Relaxed point defects in MgSnO3 (R-3)

Each is one defect in a periodic cell, named by the atoms that it adds and removes. Nearby atoms may have rearranged, and its site needn't be the most stable one. Unless it was free, the lattice is the bulk crystal's, which may come from another functional.

Cr in place of one Sn atom (CrMg16O48Sn15, charge +2), loosely relaxed in r2SCAN:
80
Lattice="-5.2651 -9.1195 0 -10.5302 0 0 -5.2651 -3.0398 -9.4016" pbc="T T T"
Sn -15.797 -9.12 -9.113
Sn -10.546 -9.113 -9.133
Sn -7.895 -4.577 -9.133
Sn -13.151 -4.549 -9.133
O -9.763 -7.457 -8.255
O -12.109 -6.055 -8.256
O -9.72 -4.724 -8.256
O -14.749 -10.632 -8.24
O -9.49 -10.607 -8.239
O -17.629 -9.269 -8.239
O -12.354 -9.296 -8.226
O -15.009 -7.456 -8.24
O -6.833 -6.052 -8.226
O -14.972 -4.717 -8.239
O -12.405 -2.892 -8.225
O -7.13 -2.915 -8.238
Mg -13.161 -7.603 -7.385
Mg -7.895 -7.596 -7.385
Mg -10.534 -3.039 -7.385
Mg -5.265 -3.04 -7.362
Mg -10.531 -6.079 -6.766
Mg -18.437 -10.637 -6.732
Mg -13.16 -10.647 -6.732
Mg -15.791 -6.072 -6.733
O -16.565 -10.795 -5.85
O -11.606 -7.587 -5.864
O -8.686 -6.257 -5.863
O -11.299 -4.393 -5.863
O -11.251 -10.855 -5.811
O -8.725 -9.004 -5.824
O -13.962 -8.949 -5.85
O -16.86 -7.615 -5.849
O -13.966 -6.182 -5.826
O -6.033 -4.315 -5.808
O -14.307 -3.068 -5.81
O -8.901 -3.053 -5.825
Sn -15.796 -9.12 -4.977
Sn -10.576 -9.107 -5.028
Sn -7.887 -4.603 -5.028
Sn -13.13 -4.527 -5.029
Sn -13.181 -7.582 -4.42
Sn -7.902 -7.624 -4.419
Sn -10.506 -3.03 -4.419
Cr -5.264 -3.039 -4.411
O -4.431 -4.325 -3.666
O -6.792 -3.116 -3.666
O -4.57 -1.674 -3.665
O -12.082 -9.102 -3.555
O -7.137 -5.91 -3.555
O -12.372 -3.223 -3.556
O -6.85 -9.118 -3.536
O -9.733 -7.844 -3.532
O -15.001 -7.745 -3.537
O -12.457 -5.887 -3.533
O -9.401 -4.507 -3.533
O -9.739 -1.372 -3.536
Mg -10.531 -6.08 -2.675
Mg -5.32 -6.113 -2.639
Mg -2.575 -1.55 -2.639
Mg -7.899 -1.456 -2.639
Mg -15.796 -9.118 -2.017
Mg -10.567 -9.041 -1.956
Mg -13.078 -4.567 -1.956
Mg -7.948 -4.631 -1.955
O -8.682 -9.294 -1.192
O -13.928 -9.248 -1.162
O -11.377 -7.399 -1.163
O -6.09 -7.438 -1.162
O -8.967 -6.153 -1.162
O -14.237 -6.074 -1.191
O -11.249 -4.69 -1.164
O -6.057 -4.692 -1.194
O -8.673 -2.874 -1.191
O -3.44 -2.901 -1.194
O -11.575 -1.554 -1.162
O -6.3 -1.528 -1.194
Sn -13.188 -7.577 -0.263
Sn -7.905 -7.634 -0.263
Sn -10.5 -3.029 -0.263
Sn -5.265 -3.04 -0.294

Cr in place of one Sn atom (CrMg16O48Sn15, charge -1, atomic moments summing to 2.7 μB), loosely relaxed in r2SCAN:
80
Lattice="-5.2651 -9.1195 0 -10.5302 0 0 -5.2651 -3.0398 -9.4016" pbc="T T T"
Sn -15.795 -9.119 -9.124
Sn -10.531 -9.121 -9.122
Sn -13.162 -4.556 -9.122
Sn -7.894 -4.561 -9.123
O -14.747 -10.621 -8.233
O -9.481 -10.616 -8.231
O -17.619 -9.274 -8.232
O -12.356 -9.281 -8.23
O -15.017 -7.46 -8.233
O -9.756 -7.457 -8.23
O -12.11 -6.06 -8.23
O -6.842 -6.061 -8.23
O -14.983 -4.719 -8.231
O -9.722 -4.72 -8.23
O -12.39 -2.894 -8.229
O -7.126 -2.903 -8.23
Mg -13.155 -7.601 -7.354
Mg -7.899 -7.594 -7.354
Mg -10.533 -3.045 -7.355
Mg -5.264 -3.04 -7.294
Mg -18.437 -10.638 -6.708
Mg -13.158 -10.647 -6.708
Mg -15.789 -6.072 -6.709
Mg -10.529 -6.079 -6.694
O -16.565 -10.779 -5.854
O -13.973 -8.958 -5.853
O -8.713 -8.949 -5.857
O -16.845 -7.621 -5.853
O -13.923 -6.22 -5.857
O -8.953 -3.07 -5.857
O -11.333 -10.825 -5.839
O -11.564 -7.65 -5.839
O -8.651 -6.191 -5.839
O -11.373 -4.399 -5.839
O -6.017 -4.403 -5.838
O -14.237 -3.01 -5.838
Sn -15.796 -9.119 -4.956
Sn -10.533 -9.203 -4.946
Sn -13.233 -4.515 -4.946
Sn -7.823 -4.52 -4.945
Cr -5.264 -3.039 -4.504
Sn -13.15 -7.588 -4.423
Sn -7.911 -7.596 -4.424
Sn -10.526 -3.054 -4.423
O -12.125 -9.087 -3.515
O -6.855 -9.104 -3.535
O -9.729 -7.771 -3.527
O -14.986 -7.748 -3.535
O -7.127 -5.956 -3.515
O -12.396 -5.925 -3.526
O -9.463 -4.54 -3.527
O -4.24 -4.478 -3.549
O -12.336 -3.193 -3.515
O -7.021 -3.207 -3.548
O -9.748 -1.383 -3.535
O -4.533 -1.431 -3.547
Mg -10.53 -6.08 -2.67
Mg -5.253 -6.022 -2.701
Mg -7.852 -1.558 -2.7
Mg -2.687 -1.539 -2.701
Mg -15.795 -9.119 -2.023
Mg -10.533 -9.136 -2.039
Mg -7.881 -4.554 -2.039
Mg -13.176 -4.548 -2.039
O -8.675 -9.263 -1.152
O -14.213 -6.094 -1.152
O -11.304 -4.7 -1.15
O -8.701 -2.883 -1.152
O -13.937 -9.258 -1.146
O -11.338 -7.442 -1.149
O -6.074 -7.443 -1.146
O -8.946 -6.098 -1.149
O -6.041 -4.706 -1.138
O -3.434 -2.881 -1.138
O -11.577 -1.539 -1.146
O -6.318 -1.533 -1.137
Sn -13.164 -7.597 -0.261
Sn -7.897 -7.603 -0.261
Sn -10.528 -3.039 -0.262
Sn -5.264 -3.04 -0.268

Cr in place of one Sn atom (CrMg38O114Sn37, atomic moments summing to 1.8 μB), loosely relaxed in r2SCAN:
190
Lattice="7.8977 10.6394 4.7008 13.1628 -1.5199 -4.7008 -5.2651 12.1593 -4.7008" pbc="T T T"
O 8.711 8.956 -8.242
O 6.043 10.775 -8.238
O 8.947 12.18 -8.242
Mg 7.909 10.627 -7.337
Mg 7.898 7.606 -6.726
Mg 5.281 12.148 -6.729
Mg 10.517 12.159 -6.723
O 9.722 4.73 -5.862
O 6.843 6.064 -5.858
O 12.106 6.068 -5.857
O 4.502 7.468 -5.859
O 9.75 7.477 -5.859
O 1.841 9.281 -5.854
O 12.325 9.289 -5.86
O 4.237 10.621 -5.85
O 1.872 12.017 -5.86
O 12.387 12.016 -5.864
O 4.47 13.832 -5.865
O 9.72 13.837 -5.861
O 6.864 15.134 -5.857
O 12.111 15.176 -5.863
O 9.756 16.577 -5.86
O 7.129 9.286 -5.834
O 9.425 10.667 -5.841
O 7.151 11.931 -5.82
Sn 7.898 4.565 -4.973
Sn 13.154 4.562 -4.972
Sn 0.007 9.122 -4.974
Sn 5.311 9.125 -4.982
Sn 10.471 9.171 -4.981
Sn 2.647 13.682 -4.975
Sn 13.16 13.674 -4.974
Sn 10.533 18.236 -4.973
Sn 7.91 13.609 -4.947
Cr 7.85 10.636 -4.493
Sn 13.167 1.518 -4.431
Sn 5.264 6.086 -4.428
Sn 10.524 6.099 -4.43
Sn -2.63 10.638 -4.435
Sn 2.65 10.641 -4.425
Sn 13.153 10.633 -4.433
Sn 5.281 15.196 -4.437
Sn 10.527 15.193 -4.431
Sn 13.166 19.759 -4.43
O 8.839 9.29 -3.619
O 6.244 10.541 -3.631
O 8.609 12.197 -3.568
O 6.045 16.865 -3.553
O 8.954 0.021 -3.538
O 11.347 1.35 -3.53
O 8.673 3.187 -3.543
O 13.935 3.183 -3.545
O 6.315 4.587 -3.539
O 11.575 4.59 -3.539
O 3.439 5.925 -3.544
O 8.697 5.942 -3.546
O 13.962 5.923 -3.542
O 0.779 7.744 -3.543
O 6.031 7.755 -3.53
O 11.25 7.775 -3.533
O -1.576 9.141 -3.544
O 14.213 9.134 -3.548
O 3.737 9.17 -3.526
O 0.819 10.48 -3.54
O 11.33 10.478 -3.538
O -1.862 12.297 -3.539
O 3.429 12.298 -3.542
O 13.933 12.293 -3.544
O 1.062 13.694 -3.543
O 6.315 13.7 -3.532
O 11.573 13.69 -3.544
O -1.822 15.036 -3.542
O 3.451 15.039 -3.545
O 8.711 15.007 -3.528
O 13.968 15.035 -3.541
O 11.302 16.856 -3.541
O 16.566 16.858 -3.541
O 8.95 18.258 -3.542
O 14.216 18.261 -3.537
O 11.341 19.598 -3.54
Mg 5.267 3.041 -2.673
Mg 10.536 3.036 -2.674
Mg 15.793 3.036 -2.672
Mg -2.633 7.607 -2.674
Mg 2.638 7.609 -2.677
Mg 7.894 7.648 -2.704
Mg 13.144 7.604 -2.68
Mg 10.478 12.14 -2.703
Mg -0.002 12.159 -2.672
Mg 5.299 12.164 -2.673
Mg 15.793 12.159 -2.675
Mg 2.638 16.718 -2.678
Mg 7.903 16.708 -2.678
Mg 13.163 16.718 -2.674
Mg 10.536 21.279 -2.672
Mg 5.272 -0.001 -2.028
Mg 13.16 4.544 -2.023
Mg 2.63 4.563 -2.031
Mg 7.9 4.571 -2.031
Mg -0.009 9.13 -2.025
Mg 5.254 9.081 -1.998
Mg 10.544 9.147 -2.024
Mg 15.793 9.115 -2.031
Mg 2.64 13.676 -2.029
Mg 7.891 13.667 -2.028
Mg 13.154 13.672 -2.031
Mg 18.426 13.683 -2.029
Mg 0 18.237 -2.027
Mg 5.271 18.239 -2.038
Mg 10.537 18.239 -2.029
O 4.46 1.678 -1.159
O 1.583 3.019 -1.163
O 6.852 3.019 -1.161
O -0.777 4.419 -1.159
O 4.49 4.415 -1.16
O 9.767 4.42 -1.168
O 1.817 6.243 -1.161
O 7.082 6.248 -1.166
O 12.352 6.24 -1.169
O 17.622 6.24 -1.162
O 4.206 7.567 -1.159
O 9.473 7.599 -1.186
O 14.745 7.574 -1.164
O 1.861 8.983 -1.168
O 7.115 8.988 -1.172
O 12.395 8.981 -1.162
O 17.655 8.979 -1.16
O 4.473 10.792 -1.178
O 9.725 10.798 -1.155
O 14.993 10.8 -1.16
O 1.58 12.133 -1.165
O 6.841 12.145 -1.152
O 12.112 12.131 -1.161
O 17.38 12.138 -1.159
O 4.495 13.538 -1.156
O 9.751 13.532 -1.166
O 15.022 13.541 -1.159
O 1.824 15.358 -1.163
O 7.091 15.359 -1.161
O 12.354 15.362 -1.16
O 4.215 16.7 -1.166
O 9.482 16.7 -1.163
O 1.862 18.099 -1.164
O 7.132 18.102 -1.165
O 4.459 19.917 -1.166
O 6.852 21.257 -1.164
Sn 2.632 1.518 -0.271
Sn 5.264 6.071 -0.268
Sn 10.525 6.089 -0.287
Sn 2.64 10.64 -0.281
Sn 7.898 10.641 -0.282
Sn 13.168 10.641 -0.269
Sn 18.431 10.637 -0.269
Sn 5.265 15.203 -0.272
Sn 10.527 15.195 -0.277
Sn 2.635 19.758 -0.272
Sn 5.27 3.033 0.271
Sn 2.625 7.598 0.272
Sn 7.894 7.603 0.256
Sn 13.167 7.598 0.268
Sn 5.265 12.159 0.273
Sn 10.534 12.157 0.266
Sn 15.8 12.162 0.272
Sn 2.63 16.717 0.268
Sn 7.9 16.722 0.269
O 8.949 6.105 1.144
O 11.336 7.443 1.147
O 6.04 4.696 1.16
O 3.681 6.1 1.163
O 6.071 7.44 1.153
O 3.409 9.259 1.152
O 8.668 9.258 1.15
O 13.94 9.257 1.161
O 6.317 10.658 1.157
O 11.587 10.66 1.161
O 3.439 11.995 1.155
O 8.706 11.999 1.155
O 13.977 12 1.162
O 6.037 13.822 1.161
O 11.305 13.821 1.154
O 3.683 15.221 1.16
O 8.949 15.221 1.158
O 6.075 16.563 1.16
Mg 5.266 9.119 2.027
Mg 10.53 9.121 2.023
Mg 7.898 13.679 2.026
Mg 7.899 10.638 2.669
O 6.847 9.097 3.538
O 9.76 10.498 3.536
O 7.089 12.32 3.537

Cr in place of one Sn atom (CrMg38O114Sn37, charge +1, atomic moments summing to 0.9 μB), loosely relaxed in r2SCAN:
190
Lattice="7.8977 10.6394 4.7008 13.1628 -1.5199 -4.7008 -5.2651 12.1593 -4.7008" pbc="T T T"
O 8.714 8.957 -8.24
O 6.043 10.777 -8.233
O 8.948 12.177 -8.235
Mg 7.901 10.625 -7.353
Mg 7.907 7.607 -6.729
Mg 5.281 12.158 -6.738
Mg 10.518 12.154 -6.732
O 9.724 4.736 -5.858
O 6.843 6.07 -5.855
O 12.11 6.076 -5.852
O 4.49 7.443 -5.873
O 12.331 9.288 -5.861
O 1.887 12.015 -5.859
O 12.383 12.011 -5.861
O 4.479 13.837 -5.855
O 6.857 15.166 -5.86
O 12.108 15.17 -5.859
O 9.747 7.482 -5.849
O 1.858 9.281 -5.846
O 7.138 9.311 -5.828
O 4.271 10.629 -5.832
O 9.382 10.631 -5.834
O 7.172 11.952 -5.807
O 9.722 13.815 -5.844
O 9.751 16.565 -5.849
Sn 7.899 4.564 -4.972
Sn 13.157 4.564 -4.971
Sn 0.018 9.129 -4.971
Sn 5.301 9.085 -5.033
Sn 10.491 9.162 -4.979
Sn 2.647 13.684 -4.973
Sn 7.897 13.66 -4.978
Sn 13.164 13.671 -4.973
Sn 10.533 18.231 -4.975
Cr 7.87 10.68 -4.46
Sn 13.17 1.522 -4.429
Sn 5.263 6.072 -4.427
Sn 10.528 6.097 -4.426
Sn -2.625 10.635 -4.432
Sn 2.659 10.645 -4.423
Sn 13.167 10.629 -4.434
Sn 5.278 15.208 -4.431
Sn 10.535 15.188 -4.425
Sn 13.165 19.759 -4.432
O 6.37 10.561 -3.654
O 8.647 12.089 -3.652
O 6.039 7.775 -3.553
O 14.22 9.131 -3.55
O 8.833 9.34 -3.622
O 8.96 0.024 -3.532
O 11.353 1.35 -3.522
O 8.678 3.191 -3.54
O 13.936 3.185 -3.537
O 6.32 4.588 -3.534
O 11.58 4.594 -3.536
O 3.44 5.928 -3.545
O 8.697 5.947 -3.546
O 13.964 5.928 -3.54
O 0.791 7.749 -3.541
O 11.245 7.782 -3.529
O -1.567 9.142 -3.539
O 3.783 9.187 -3.533
O 0.832 10.482 -3.536
O 11.334 10.479 -3.543
O -1.869 12.296 -3.527
O 3.443 12.301 -3.54
O 13.936 12.291 -3.542
O 1.066 13.694 -3.54
O 6.342 13.692 -3.537
O 11.574 13.679 -3.54
O -1.821 15.033 -3.535
O 3.457 15.038 -3.538
O 8.714 14.971 -3.52
O 13.967 15.033 -3.54
O 6.05 16.866 -3.548
O 11.301 16.852 -3.539
O 16.568 16.862 -3.535
O 8.953 18.254 -3.541
O 14.219 18.269 -3.527
O 11.342 19.595 -3.536
Mg 5.269 3.039 -2.67
Mg 10.537 3.043 -2.676
Mg 15.796 3.037 -2.672
Mg -2.628 7.608 -2.671
Mg 2.645 7.609 -2.678
Mg 7.895 7.644 -2.697
Mg 13.151 7.608 -2.678
Mg 10.533 12.132 -2.665
Mg 0 12.159 -2.676
Mg 15.798 12.158 -2.672
Mg 2.64 16.724 -2.673
Mg 7.903 16.715 -2.676
Mg 13.166 16.713 -2.678
Mg 10.539 21.279 -2.674
Mg 5.273 12.215 -2.638
Mg 5.278 0 -2.024
Mg 2.633 4.562 -2.028
Mg 7.9 4.572 -2.029
Mg 13.164 4.563 -2.029
Mg 0.002 9.129 -2.025
Mg 5.234 9.052 -1.97
Mg 10.564 9.141 -2.006
Mg 15.798 9.117 -2.032
Mg 2.634 13.685 -2.027
Mg 7.875 13.73 -1.976
Mg 13.166 13.673 -2.028
Mg 18.43 13.687 -2.021
Mg 0 18.236 -2.023
Mg 5.273 18.244 -2.033
Mg 10.527 18.232 -2.035
O 4.464 1.676 -1.155
O 1.584 3.018 -1.162
O 6.855 3.021 -1.159
O -0.772 4.421 -1.158
O 4.492 4.411 -1.159
O 9.763 4.423 -1.166
O 1.819 6.242 -1.161
O 12.352 6.25 -1.17
O 17.622 6.239 -1.161
O 7.081 6.258 -1.175
O 4.202 7.548 -1.16
O 9.471 7.603 -1.19
O 14.749 7.574 -1.163
O 1.878 8.982 -1.175
O 7.114 8.996 -1.191
O 12.407 8.985 -1.161
O 17.66 8.98 -1.162
O 4.488 10.8 -1.191
O 9.732 10.799 -1.163
O 14.999 10.802 -1.158
O 1.585 12.137 -1.169
O 6.859 12.148 -1.185
O 12.114 12.133 -1.161
O 17.384 12.141 -1.157
O 4.5 13.547 -1.157
O 9.747 13.526 -1.179
O 15.027 13.542 -1.159
O 1.827 15.361 -1.16
O 7.079 15.384 -1.158
O 12.358 15.354 -1.161
O 4.213 16.707 -1.161
O 9.477 16.69 -1.169
O 1.86 18.102 -1.159
O 7.138 18.11 -1.162
O 4.461 19.922 -1.164
O 6.858 21.26 -1.161
Sn 2.635 1.519 -0.27
Sn 5.267 6.062 -0.262
Sn 10.525 6.091 -0.285
Sn 2.646 10.645 -0.285
Sn 7.904 10.644 -0.284
Sn 13.177 10.645 -0.265
Sn 18.435 10.639 -0.27
Sn 5.26 15.214 -0.259
Sn 10.533 15.191 -0.28
Sn 2.637 19.761 -0.271
Sn 5.271 3.032 0.275
Sn 2.625 7.595 0.275
Sn 7.894 7.605 0.256
Sn 13.17 7.598 0.27
Sn 5.277 12.166 0.274
Sn 10.536 12.155 0.274
Sn 15.804 12.166 0.274
Sn 2.628 16.722 0.273
Sn 7.902 16.732 0.275
O 8.95 6.108 1.143
O 6.072 7.442 1.15
O 11.338 7.443 1.147
O 3.416 9.262 1.143
O 8.67 9.262 1.145
O 6.322 10.661 1.148
O 3.45 11.997 1.148
O 6.042 4.695 1.166
O 3.683 6.1 1.167
O 13.945 9.257 1.165
O 11.59 10.659 1.162
O 8.707 12.001 1.152
O 13.982 11.998 1.167
O 6.047 13.826 1.156
O 11.304 13.82 1.153
O 3.685 15.226 1.166
O 8.952 15.221 1.15
O 6.079 16.566 1.167
Mg 5.27 9.119 2.027
Mg 10.533 9.121 2.025
Mg 7.903 13.682 2.03
Mg 7.902 10.641 2.671
O 6.848 9.099 3.538
O 9.763 10.497 3.539
O 7.094 12.322 3.54
